Relaxed crystal structures

KCaAg2Te4 (I4mm), relaxed in r2SCAN+rVV10:
{"group": "I4mm", "cell": {"a": 4.415, "c": 23.401}, "sites": [["K", "2a", 0, 0, 0], ["Ag", "4b", 0, 0.5, 0.1387], ["Ca", "2a", 0, 0, 0.7661], ["Te", "2a", 0, 0, 0.2223], ["Te", "2a", 0, 0, 0.563], ["Te", "4b", 0, 0.5, 0.3745]]}
